Relaxed structures from a DFT study of Y on Al's site at the 1/2⟨110⟩ edge dislocation in Al (Fm-3m)

They can include metastable forms and reference structures, such as a clean host or a free molecule. Learned potentials proposed many of the starting structures, and made any amorphous part.

The host after the guest has left (Al744), relaxed in PBEsol with the first 502 atoms held:
744
Lattice="44.2214 0 0 0.0733 27.8419 2.4589 0 0 9.8355" pbc="T T T"
Al 5.705 1.381 0.748
Al 17.616 1.38 0.744
Al 8.663 1.494 0.717
Al 11.652 1.538 0.703
Al 14.649 1.497 0.713
Al 23.516 1.069 0.798
Al 44.054 1.094 0.795
Al 2.763 1.239 0.775
Al 20.571 1.227 0.774
Al 29.549 7.71 0.784
Al 32.38 7.662 0.786
Al 35.214 7.672 0.785
Al 38.047 7.735 0.78
Al 26.724 7.805 0.781
Al 40.875 7.838 0.775
Al 23.913 7.932 0.781
Al 43.688 7.966 0.775
Al 2.254 8.104 0.787
Al 21.132 8.079 0.795
Al 18.395 8.247 0.841
Al 4.997 8.258 0.827
Al 7.69 8.405 0.917
Al 15.707 8.394 0.939
Al 10.361 8.413 1.019
Al 13.035 8.398 1.031
Al 7.086 3.719 1.524
Al 16.238 3.718 1.517
Al 10.112 3.793 1.476
Al 13.195 3.79 1.47
Al 25.085 3.265 1.61
Al 42.499 3.298 1.605
Al 1.188 3.435 1.587
Al 22.164 3.411 1.589
Al 4.118 3.578 1.564
Al 19.221 3.568 1.561
Al 30.992 10.008 1.591
Al 33.796 9.988 1.591
Al 36.602 10.023 1.591
Al 28.193 10.083 1.593
Al 39.405 10.11 1.591
Al 25.406 10.202 1.598
Al 42.198 10.234 1.595
Al 0.751 10.38 1.605
Al 22.637 10.352 1.61
Al 3.505 10.539 1.625
Al 19.889 10.521 1.634
Al 22.864 17.443 1.628
Al 0.529 17.454 1.637
Al 3.306 17.599 1.646
Al 20.097 17.596 1.641
Al 6.101 17.719 1.649
Al 17.312 17.719 1.646
Al 8.904 17.8 1.65
Al 11.71 17.828 1.65
Al 14.514 17.8 1.649
Al 6.241 10.697 1.658
Al 17.155 10.689 1.668
Al 8.977 10.79 1.696
Al 11.7 10.8 1.716
Al 14.421 10.78 1.704
Al 11.655 6.036 2.095
Al 8.524 6.027 2.199
Al 14.783 6.018 2.173
Al 5.454 5.922 2.335
Al 17.883 5.912 2.322
Al 26.625 5.492 2.425
Al 40.967 5.527 2.42
Al 23.745 5.62 2.411
Al 43.842 5.652 2.407
Al 2.512 5.784 2.388
Al 20.845 5.761 2.386
Al 29.626 12.377 2.4
Al 37.968 12.394 2.403
Al 26.855 12.482 2.41
Al 40.745 12.508 2.413
Al 24.095 12.63 2.425
Al 43.51 12.657 2.426
Al 2.047 12.819 2.445
Al 21.346 12.799 2.448
Al 1.468 26.739 2.443
Al 22.008 26.727 2.445
Al 4.394 26.88 2.424
Al 19.069 26.879 2.423
Al 7.321 27.003 2.404
Al 16.133 27.007 2.401
Al 4.802 12.976 2.467
Al 18.598 12.964 2.473
Al 7.563 13.094 2.491
Al 10.326 13.146 2.512
Al 13.083 13.143 2.515
Al 15.841 13.085 2.497
Al 1.818 19.867 2.466
Al 21.592 19.866 2.459
Al 4.633 19.992 2.464
Al 18.784 19.995 2.46
Al 7.463 20.091 2.46
Al 10.297 20.148 2.455
Al 13.13 20.15 2.454
Al 15.961 20.096 2.456
Al 22.045 1.147 3.245
Al 1.297 1.166 3.244
Al 4.233 1.311 3.221
Al 19.095 1.305 3.219
Al 7.181 1.444 3.191
Al 16.135 1.446 3.186
Al 10.153 1.526 3.166
Al 13.155 1.528 3.164
Al 30.964 7.679 3.245
Al 33.797 7.66 3.245
Al 36.631 7.697 3.241
Al 28.135 7.753 3.241
Al 39.463 7.782 3.236
Al 25.316 7.866 3.239
Al 42.284 7.9 3.233
Al 0.865 8.034 3.237
Al 22.517 8.003 3.244
Al 25.527 14.91 3.235
Al 42.077 14.936 3.246
Al 3.632 8.179 3.261
Al 19.757 8.16 3.271
Al 6.349 8.34 3.325
Al 17.047 8.333 3.343
Al 0.611 15.098 3.266
Al 22.78 15.08 3.26
Al 20.027 15.244 3.281
Al 3.373 15.255 3.282
Al 6.145 15.385 3.292
Al 17.263 15.379 3.293
Al 8.927 15.467 3.3
Al 11.709 15.494 3.305
Al 14.488 15.464 3.302
Al 3.112 22.243 3.283
Al 20.329 22.245 3.282
Al 5.983 22.359 3.272
Al 8.851 22.444 3.263
Al 14.583 22.448 3.261
Al 17.453 22.364 3.269
Al 11.717 22.477 3.258
Al 9.027 8.428 3.433
Al 11.697 8.394 3.499
Al 14.37 8.41 3.452
Al 11.652 3.796 3.923
Al 2.65 3.506 4.036
Al 20.697 3.488 4.035
Al 17.735 3.647 4
Al 5.596 3.651 4.005
Al 8.59 3.769 3.958
Al 14.726 3.768 3.95
Al 32.394 9.991 4.05
Al 35.199 9.999 4.049
Al 38.005 10.061 4.05
Al 23.627 3.337 4.059
Al 43.952 3.366 4.055
Al 29.592 10.04 4.051
Al 26.798 10.138 4.054
Al 40.803 10.168 4.051
Al 24.019 10.274 4.062
Al 43.587 10.305 4.057
Al 21.261 10.434 4.079
Al 2.13 10.458 4.072
Al 4.874 10.62 4.099
Al 18.521 10.609 4.109
Al 15.787 10.747 4.146
Al 7.609 10.757 4.136
Al 24.239 17.359 4.075
Al 1.915 17.529 4.102
Al 21.483 17.522 4.095
Al 4.702 17.663 4.107
Al 18.706 17.662 4.103
Al 7.502 17.765 4.108
Al 10.307 17.821 4.109
Al 13.113 17.821 4.108
Al 15.914 17.766 4.107
Al 1.567 24.467 4.101
Al 21.895 24.46 4.102
Al 4.472 24.598 4.084
Al 18.979 24.6 4.082
Al 7.372 24.71 4.068
Al 16.072 24.715 4.065
Al 10.271 24.779 4.057
Al 13.17 24.782 4.056
Al 10.341 10.801 4.169
Al 13.059 10.794 4.173
Al 10.096 6.039 4.586
Al 13.213 6.032 4.57
Al 6.968 5.985 4.738
Al 16.353 5.978 4.715
Al 19.376 5.836 4.822
Al 3.973 5.853 4.828
Al 11.724 27.094 4.846
Al 25.187 5.554 4.878
Al 42.403 5.588 4.873
Al 1.063 5.718 4.858
Al 22.299 5.689 4.859
Al 31.015 12.344 4.855
Al 28.239 12.423 4.863
Al 36.577 12.356 4.858
Al 39.358 12.445 4.867
Al 25.473 12.552 4.875
Al 42.129 12.58 4.878
Al 0.669 12.738 4.894
Al 22.72 12.714 4.894
Al 3.424 12.899 4.914
Al 19.973 12.884 4.919
Al 6.181 13.042 4.938
Al 17.221 13.032 4.944
Al 0.419 19.799 4.922
Al 22.986 19.793 4.912
Al 3.223 19.931 4.925
Al 20.191 19.933 4.919
Al 6.047 20.046 4.921
Al 17.374 20.05 4.917
Al 8.88 20.126 4.916
Al 14.546 20.129 4.914
Al 11.713 20.156 4.913
Al 2.931 26.811 4.892
Al 20.538 26.804 4.893
Al 5.857 26.946 4.872
Al 17.601 26.947 4.871
Al 8.787 27.05 4.854
Al 14.664 27.054 4.852
Al 8.945 13.128 4.961
Al 14.462 13.121 4.967
Al 11.705 13.151 4.976
Al 8.663 1.494 5.635
Al 11.652 1.538 5.621
Al 14.649 1.497 5.631
Al 23.516 1.069 5.716
Al 44.054 1.094 5.713
Al 2.763 1.239 5.692
Al 20.571 1.227 5.692
Al 5.705 1.381 5.666
Al 17.616 1.38 5.662
Al 29.549 7.71 5.702
Al 32.38 7.662 5.704
Al 35.214 7.672 5.702
Al 38.047 7.735 5.698
Al 26.724 7.805 5.698
Al 40.875 7.838 5.693
Al 23.913 7.932 5.698
Al 43.688 7.966 5.693
Al 2.254 8.104 5.704
Al 21.132 8.079 5.712
Al 4.997 8.258 5.745
Al 24.154 14.994 5.707
Al 43.454 15.017 5.716
Al 1.99 15.178 5.734
Al 21.405 15.164 5.73
Al 4.758 15.325 5.746
Al 18.647 15.317 5.747
Al 1.674 22.179 5.749
Al 21.772 22.178 5.749
Al 4.548 22.304 5.736
Al 18.89 22.308 5.734
Al 7.418 22.407 5.726
Al 16.018 22.412 5.723
Al 10.284 22.468 5.719
Al 13.15 22.47 5.718
Al 18.395 8.247 5.759
Al 7.69 8.405 5.835
Al 7.536 15.433 5.756
Al 15.876 15.428 5.757
Al 10.318 15.488 5.762
Al 13.099 15.486 5.763
Al 10.361 8.413 5.937
Al 13.035 8.397 5.948
Al 15.707 8.394 5.856
Al 7.086 3.719 6.442
Al 16.238 3.718 6.435
Al 10.112 3.792 6.393
Al 13.195 3.789 6.388
Al 25.085 3.265 6.528
Al 42.499 3.298 6.522
Al 1.188 3.435 6.505
Al 22.164 3.411 6.507
Al 4.118 3.578 6.481
Al 19.221 3.568 6.479
Al 30.992 10.008 6.509
Al 33.796 9.988 6.508
Al 36.602 10.023 6.508
Al 28.193 10.083 6.511
Al 39.405 10.11 6.509
Al 25.406 10.202 6.516
Al 42.198 10.234 6.512
Al 0.751 10.38 6.522
Al 22.637 10.352 6.528
Al 3.505 10.539 6.543
Al 22.864 17.443 6.545
Al 20.435 24.532 6.55
Al 5.922 24.658 6.534
Al 17.525 24.662 6.532
Al 8.822 24.752 6.52
Al 11.72 24.79 6.514
Al 14.621 24.756 6.518
Al 19.889 10.521 6.552
Al 6.241 10.697 6.576
Al 17.155 10.689 6.586
Al 8.977 10.79 6.614
Al 11.7 10.8 6.634
Al 14.421 10.78 6.622
Al 0.529 17.454 6.555
Al 3.306 17.599 6.564
Al 20.097 17.596 6.559
Al 6.101 17.719 6.567
Al 17.312 17.719 6.564
Al 8.904 17.8 6.567
Al 11.71 17.828 6.567
Al 14.514 17.8 6.566
Al 3.02 24.534 6.551
Al 11.655 6.036 7.013
Al 8.525 6.027 7.116
Al 14.782 6.018 7.09
Al 17.883 5.912 7.24
Al 26.625 5.492 7.343
Al 40.967 5.527 7.338
Al 23.745 5.62 7.328
Al 43.842 5.652 7.325
Al 2.512 5.784 7.306
Al 20.845 5.761 7.304
Al 5.454 5.922 7.253
Al 29.626 12.377 7.318
Al 37.968 12.394 7.321
Al 26.855 12.481 7.327
Al 40.745 12.508 7.331
Al 24.095 12.63 7.343
Al 43.51 12.657 7.344
Al 4.394 26.88 7.342
Al 19.069 26.879 7.341
Al 7.321 27.003 7.321
Al 16.133 27.007 7.319
Al 10.255 27.081 7.307
Al 13.195 27.084 7.307
Al 2.047 12.819 7.362
Al 21.346 12.799 7.365
Al 4.802 12.976 7.385
Al 18.598 12.964 7.391
Al 7.563 13.094 7.408
Al 10.326 13.146 7.43
Al 13.083 13.143 7.433
Al 15.841 13.085 7.415
Al 1.818 19.867 7.383
Al 21.592 19.866 7.376
Al 4.633 19.992 7.382
Al 18.784 19.995 7.377
Al 7.463 20.091 7.377
Al 10.297 20.148 7.373
Al 13.13 20.15 7.372
Al 15.961 20.096 7.374
Al 1.468 26.739 7.361
Al 22.008 26.727 7.363
Al 4.233 1.311 8.139
Al 19.095 1.305 8.136
Al 7.181 1.444 8.108
Al 16.135 1.446 8.104
Al 10.153 1.526 8.083
Al 13.154 1.528 8.081
Al 22.045 1.147 8.163
Al 1.297 1.166 8.161
Al 30.964 7.68 8.162
Al 33.797 7.66 8.162
Al 36.631 7.697 8.159
Al 28.135 7.753 8.158
Al 39.463 7.782 8.153
Al 25.316 7.866 8.156
Al 42.284 7.9 8.15
Al 0.865 8.034 8.155
Al 22.518 8.003 8.161
Al 3.632 8.179 8.178
Al 19.757 8.159 8.188
Al 6.349 8.34 8.242
Al 25.527 14.91 8.153
Al 42.077 14.936 8.164
Al 0.611 15.098 8.184
Al 22.78 15.08 8.178
Al 20.027 15.244 8.198
Al 3.373 15.255 8.199
Al 6.145 15.385 8.21
Al 17.263 15.379 8.211
Al 8.927 15.467 8.218
Al 11.709 15.494 8.223
Al 14.488 15.464 8.22
Al 3.112 22.243 8.201
Al 20.329 22.245 8.2
Al 5.983 22.359 8.19
Al 8.851 22.444 8.18
Al 14.583 22.448 8.178
Al 17.453 22.364 8.187
Al 11.717 22.477 8.176
Al 17.047 8.334 8.26
Al 9.026 8.428 8.35
Al 11.697 8.394 8.416
Al 14.37 8.41 8.369
Al 11.652 3.796 8.841
Al 17.735 3.647 8.917
Al 5.597 3.651 8.922
Al 8.59 3.769 8.875
Al 14.726 3.768 8.867
Al 23.627 3.337 8.976
Al 43.952 3.366 8.972
Al 2.649 3.506 8.953
Al 20.697 3.488 8.953
Al 29.592 10.04 8.968
Al 32.394 9.991 8.967
Al 35.199 9.999 8.967
Al 26.798 10.138 8.971
Al 38.005 10.061 8.967
Al 40.803 10.168 8.969
Al 24.019 10.274 8.979
Al 43.587 10.305 8.975
Al 21.261 10.434 8.996
Al 2.13 10.458 8.99
Al 4.874 10.62 9.017
Al 18.522 10.609 9.026
Al 24.239 17.359 8.993
Al 1.915 17.529 9.019
Al 21.483 17.522 9.012
Al 4.702 17.663 9.024
Al 18.706 17.662 9.021
Al 7.502 17.765 9.025
Al 10.307 17.821 9.026
Al 13.113 17.821 9.025
Al 15.914 17.766 9.024
Al 1.567 24.467 9.018
Al 21.895 24.46 9.019
Al 4.472 24.598 9.001
Al 18.979 24.6 8.999
Al 7.372 24.71 8.985
Al 16.072 24.715 8.983
Al 10.271 24.779 8.975
Al 13.17 24.782 8.974
Al 15.787 10.747 9.063
Al 7.609 10.757 9.053
Al 10.341 10.801 9.086
Al 13.059 10.794 9.09
Al 10.095 6.039 9.503
Al 13.213 6.032 9.488
Al 16.352 5.978 9.631
Al 19.376 5.836 9.739
Al 3.973 5.853 9.745
Al 6.968 5.985 9.654
Al 25.187 5.554 9.795
Al 42.403 5.588 9.79
Al 1.063 5.718 9.775
Al 22.299 5.689 9.777
Al 31.015 12.344 9.772
Al 28.239 12.423 9.78
Al 36.577 12.356 9.776
Al 39.358 12.445 9.784
Al 25.473 12.552 9.792
Al 42.129 12.58 9.795
Al 0.669 12.738 9.811
Al 22.72 12.714 9.812
Al 3.424 12.899 9.832
Al 19.973 12.884 9.837
Al 0.419 19.799 9.839
Al 22.986 19.793 9.829
Al 3.223 19.932 9.842
Al 20.191 19.933 9.836
Al 6.047 20.046 9.838
Al 17.374 20.05 9.834
Al 8.88 20.126 9.833
Al 14.546 20.129 9.831
Al 11.713 20.156 9.83
Al 2.931 26.811 9.81
Al 20.538 26.804 9.81
Al 5.857 26.946 9.79
Al 17.601 26.948 9.788
Al 8.787 27.05 9.771
Al 11.724 27.094 9.764
Al 14.664 27.054 9.77
Al 6.181 13.042 9.855
Al 17.221 13.032 9.861
Al 8.945 13.128 9.878
Al 14.462 13.122 9.884
Al 11.705 13.151 9.893
Al 24.154 14.994 10.624
Al 43.454 15.017 10.633
Al 21.405 15.164 10.648
Al 7.418 22.407 10.643
Al 16.018 22.412 10.64
Al 10.284 22.468 10.636
Al 13.15 22.47 10.635
Al 1.99 15.178 10.651
Al 4.758 15.325 10.664
Al 18.647 15.317 10.664
Al 7.536 15.433 10.673
Al 15.876 15.428 10.674
Al 10.318 15.488 10.68
Al 13.099 15.486 10.681
Al 1.674 22.179 10.666
Al 21.772 22.178 10.667
Al 4.548 22.304 10.654
Al 18.89 22.308 10.651
Al 17.525 24.662 11.449
Al 8.822 24.751 11.437
Al 11.72 24.79 11.431
Al 14.621 24.756 11.435
Al 3.02 24.534 11.468
Al 20.435 24.532 11.468
Al 5.922 24.658 11.452
Al 10.255 27.081 12.225
Al 13.195 27.084 12.224
Al 35.269 0.74 0.849
Al 29.39 0.795 0.84
Al 38.201 0.826 0.834
Al 26.455 0.919 0.82
Al 41.128 0.952 0.814
Al 32.329 0.727 0.851
Al 31.077 17.03 1.533
Al 33.796 17.014 1.525
Al 36.521 17.032 1.548
Al 33.798 3.027 1.643
Al 27.995 3.139 1.628
Al 30.898 3.052 1.641
Al 36.697 3.073 1.636
Al 39.597 3.172 1.621
Al 28.343 17.109 1.567
Al 39.257 17.136 1.586
Al 25.61 17.272 1.602
Al 41.995 17.297 1.618
Al 32.455 19.42 2.204
Al 35.129 19.398 2.23
Al 29.784 19.412 2.288
Al 37.801 19.424 2.336
Al 32.365 5.342 2.441
Al 29.497 5.393 2.436
Al 35.23 5.352 2.439
Al 38.097 5.42 2.431
Al 32.405 12.326 2.394
Al 35.186 12.332 2.396
Al 27.1 19.546 2.39
Al 40.499 19.578 2.42
Al 24.37 19.716 2.442
Al 43.249 19.729 2.456
Al 30.879 26.309 2.528
Al 33.879 26.278 2.535
Al 36.865 26.332 2.519
Al 27.91 26.417 2.499
Al 39.82 26.451 2.488
Al 24.955 26.568 2.469
Al 42.76 26.594 2.463
Al 31.04 14.687 3.189
Al 33.796 14.664 3.183
Al 36.556 14.695 3.199
Al 28.28 14.768 3.211
Al 39.32 14.789 3.223
Al 33.799 0.722 3.311
Al 30.859 0.752 3.306
Al 36.736 0.776 3.302
Al 27.923 0.852 3.289
Al 39.665 0.885 3.283
Al 24.986 0.992 3.268
Al 42.591 1.022 3.263
Al 26.15 21.96 3.344
Al 41.55 21.98 3.324
Al 0.233 22.114 3.297
Al 23.22 22.108 3.301
Al 38.57 21.844 3.405
Al 29.193 21.825 3.464
Al 32.332 21.782 3.596
Al 35.453 21.777 3.557
Al 32.438 17.018 3.984
Al 35.156 17.015 3.992
Al 29.711 17.058 4.007
Al 37.889 17.072 4.026
Al 26.976 17.185 4.044
Al 32.349 3.03 4.102
Al 35.247 3.042 4.1
Al 29.447 3.089 4.094
Al 38.147 3.118 4.088
Al 26.541 3.199 4.078
Al 41.047 3.233 4.072
Al 40.624 17.215 4.062
Al 43.37 17.377 4.088
Al 39.93 24.182 4.148
Al 24.828 24.307 4.126
Al 42.873 24.327 4.119
Al 30.81 24.04 4.213
Al 33.89 24.017 4.232
Al 27.794 24.149 4.163
Al 36.944 24.057 4.194
Al 31.119 19.406 4.695
Al 33.793 19.416 4.662
Al 36.464 19.389 4.739
Al 28.445 19.463 4.802
Al 39.145 19.495 4.844
Al 33.797 5.339 4.899
Al 28.062 5.438 4.89
Al 30.931 5.36 4.898
Al 36.663 5.38 4.894
Al 39.532 5.47 4.885
Al 33.795 12.322 4.853
Al 25.741 19.634 4.881
Al 41.868 19.656 4.901
Al 26.431 26.49 4.942
Al 41.292 26.522 4.933
Al 23.481 26.648 4.915
Al 44.226 26.667 4.911
Al 32.376 26.282 4.993
Al 35.377 26.295 4.989
Al 29.392 26.355 4.974
Al 38.345 26.386 4.963
Al 32.418 14.669 5.642
Al 35.175 14.672 5.648
Al 26.455 0.918 5.737
Al 41.128 0.952 5.732
Al 29.66 14.719 5.658
Al 37.939 14.733 5.67
Al 26.902 14.833 5.681
Al 40.699 14.858 5.693
Al 32.329 0.727 5.769
Al 35.269 0.74 5.767
Al 29.39 0.795 5.758
Al 38.201 0.826 5.752
Al 27.651 21.885 5.849
Al 40.075 21.91 5.812
Al 24.677 22.035 5.776
Al 43.008 22.048 5.767
Al 37.023 21.797 5.939
Al 30.766 21.792 6.004
Al 33.89 21.778 6.058
Al 33.796 17.014 6.443
Al 27.995 3.139 6.546
Al 39.597 3.172 6.539
Al 31.077 17.03 6.451
Al 36.521 17.032 6.466
Al 28.343 17.109 6.485
Al 39.257 17.136 6.504
Al 25.609 17.272 6.52
Al 41.995 17.297 6.536
Al 33.798 3.027 6.561
Al 30.898 3.052 6.558
Al 36.697 3.073 6.554
Al 29.294 24.082 6.646
Al 38.444 24.112 6.628
Al 26.306 24.227 6.601
Al 41.406 24.255 6.591
Al 0.112 24.397 6.568
Al 23.358 24.385 6.572
Al 32.346 24.023 6.69
Al 35.426 24.027 6.677
Al 32.456 19.42 7.122
Al 35.129 19.397 7.148
Al 29.784 19.412 7.205
Al 38.097 5.42 7.349
Al 32.405 12.326 7.312
Al 35.186 12.332 7.314
Al 37.802 19.423 7.254
Al 27.1 19.546 7.307
Al 40.499 19.578 7.338
Al 32.364 5.342 7.359
Al 29.497 5.393 7.354
Al 35.23 5.352 7.356
Al 24.37 19.716 7.36
Al 43.249 19.729 7.374
Al 30.88 26.309 7.446
Al 36.864 26.332 7.437
Al 27.91 26.417 7.417
Al 39.82 26.451 7.406
Al 24.954 26.569 7.387
Al 42.76 26.594 7.38
Al 33.879 26.278 7.453
Al 31.039 14.687 8.107
Al 33.796 14.664 8.1
Al 36.556 14.694 8.117
Al 28.28 14.768 8.128
Al 39.32 14.789 8.141
Al 33.799 0.723 8.229
Al 30.859 0.752 8.224
Al 36.736 0.776 8.219
Al 27.922 0.852 8.207
Al 39.665 0.885 8.201
Al 24.986 0.992 8.186
Al 42.591 1.022 8.181
Al 41.55 21.98 8.242
Al 0.233 22.114 8.215
Al 23.22 22.108 8.219
Al 38.57 21.844 8.321
Al 26.15 21.96 8.262
Al 29.193 21.824 8.381
Al 32.332 21.782 8.513
Al 35.452 21.777 8.475
Al 32.438 17.019 8.902
Al 35.156 17.015 8.91
Al 29.711 17.058 8.925
Al 37.889 17.071 8.944
Al 32.349 3.03 9.02
Al 35.248 3.042 9.018
Al 29.447 3.089 9.012
Al 38.147 3.118 9.006
Al 26.541 3.199 8.996
Al 41.047 3.233 8.99
Al 26.976 17.185 8.962
Al 40.625 17.215 8.98
Al 43.37 17.377 9.006
Al 24.828 24.307 9.044
Al 42.873 24.327 9.037
Al 30.81 24.039 9.131
Al 33.889 24.02 9.15
Al 27.794 24.149 9.081
Al 36.944 24.056 9.111
Al 39.93 24.182 9.066
Al 31.12 19.407 9.612
Al 33.793 19.418 9.579
Al 36.464 19.389 9.656
Al 28.445 19.463 9.72
Al 33.797 5.339 9.817
Al 28.062 5.438 9.808
Al 30.931 5.361 9.816
Al 36.663 5.38 9.812
Al 39.532 5.47 9.802
Al 33.795 12.322 9.771
Al 39.144 19.495 9.762
Al 25.741 19.634 9.798
Al 41.868 19.656 9.819
Al 23.48 26.648 9.833
Al 44.226 26.667 9.829
Al 32.376 26.283 9.911
Al 35.377 26.295 9.907
Al 29.392 26.355 9.892
Al 38.345 26.385 9.881
Al 26.431 26.49 9.86
Al 41.292 26.521 9.851
Al 29.66 14.719 10.576
Al 32.418 14.669 10.559
Al 35.175 14.672 10.565
Al 37.938 14.734 10.588
Al 26.902 14.833 10.599
Al 40.699 14.858 10.611
Al 40.075 21.91 10.73
Al 24.677 22.035 10.694
Al 43.008 22.048 10.684
Al 27.651 21.885 10.767
Al 30.767 21.792 10.922
Al 37.023 21.796 10.856
Al 33.89 21.778 10.976
Al 38.444 24.112 11.546
Al 26.306 24.227 11.519
Al 41.406 24.255 11.508
Al 0.112 24.397 11.486
Al 23.358 24.385 11.489
Al 32.345 24.024 11.607
Al 35.427 24.026 11.594
Al 29.294 24.082 11.564
